Relaxed crystal structures

Y4FeGa12 (Im-3m), relaxed in PBE:
{"group": "Im-3m", "cell": {"a": 8.606}, "sites": [["Y", "8c", 0.25, 0.25, 0.25], ["Fe", "2a", 0, 0, 0], ["Ga", "12d", 0.25, 0, 0.5], ["Ga", "12e", 0.2849, 0, 0]]}

YMgGa (P-62m), relaxed in PBE:
{"group": "P-62m", "cell": {"a": 7.292, "c": 4.438}, "sites": [["Y", "3f", 0.5742, 0, 0], ["Mg", "3g", 0.2437, 0, 0.5], ["Ga", "2d", "1/3", "2/3", 0.5], ["Ga", "1a", 0, 0, 0]]}

YGaAl (P-6m2), relaxed in PBE:
{"group": "P-6m2", "cell": {"a": 4.427, "c": 3.659}, "sites": [["Y", "1a", 0, 0, 0], ["Al", "1d", "1/3", "2/3", 0.5], ["Ga", "1f", "2/3", "1/3", 0.5]]}

LiYGa (P-62m), relaxed in PBE:
{"group": "P-62m", "cell": {"a": 7.082, "c": 4.445}, "sites": [["Y", "3f", 0.5741, 0, 0], ["Li", "3g", 0.2331, 0, 0.5], ["Ga", "2d", "1/3", "2/3", 0.5], ["Ga", "1a", 0, 0, 0]]}

Y3Mg4Ga4 (Immm), relaxed in PBE:
{"group": "Immm", "cell": {"a": 14.9, "b": 7.311, "c": 4.459}, "sites": [["Y", "2d", 0.5, 0, 0.5], ["Y", "4e", 0.1188, 0, 0], ["Mg", "8n", 0.3286, 0.1962, 0], ["Ga", "4f", 0.2182, 0.5, 0], ["Ga", "4h", 0, 0.183, 0.5]]}

YSc5Ga3 (P6322), relaxed in PBE:
{"group": "P6_322", "cell": {"a": 8.447, "c": 6.251}, "sites": [["Y", "2c", "1/3", "2/3", 0.25], ["Sc", "2d", "1/3", "2/3", 0.75], ["Sc", "2b", 0, 0, 0.25], ["Sc", "6g", 0.3292, 0, 0], ["Ga", "6g", 0.6664, 0, 0]]}

YMgGa (Pnma), relaxed in PBE:
{"group": "Pnma", "cell": {"a": 7.343, "b": 4.373, "c": 8.598}, "sites": [["Y", "4c", 0.0256, 0.25, 0.6809], ["Mg", "4c", 0.147, 0.25, 0.0579], ["Ga", "4c", 0.254, 0.25, 0.377]]}

YMgGa (P4/nmm), relaxed in PBE:
{"group": "P4/nmm", "origin": 2, "cell": {"a": 4.307, "c": 7.5}, "sites": [["Mg", "2a", 0.75, 0.25, 0], ["Ga", "2c", 0.25, 0.25, 0.2527], ["Y", "2c", 0.25, 0.25, 0.6535]]}

LiYGa (Immm), relaxed in PBE:
{"group": "Immm", "cell": {"a": 4.673, "b": 7.738, "c": 7.068}, "sites": [["Y", "4j", 0.5, 0, 0.2445], ["Ga", "4g", 0, 0.1691, 0], ["Li", "4h", 0, 0.1731, 0.5]]}

Li4Y3Ga4 (Immm), relaxed in PBE:
{"group": "Immm", "cell": {"a": 14.51, "b": 6.736, "c": 4.528}, "sites": [["Y", "2d", 0.5, 0, 0.5], ["Y", "4e", 0.122, 0, 0], ["Li", "8n", 0.3278, 0.1898, 0], ["Ga", "4f", 0.2151, 0.5, 0], ["Ga", "4h", 0, 0.1927, 0.5]]}
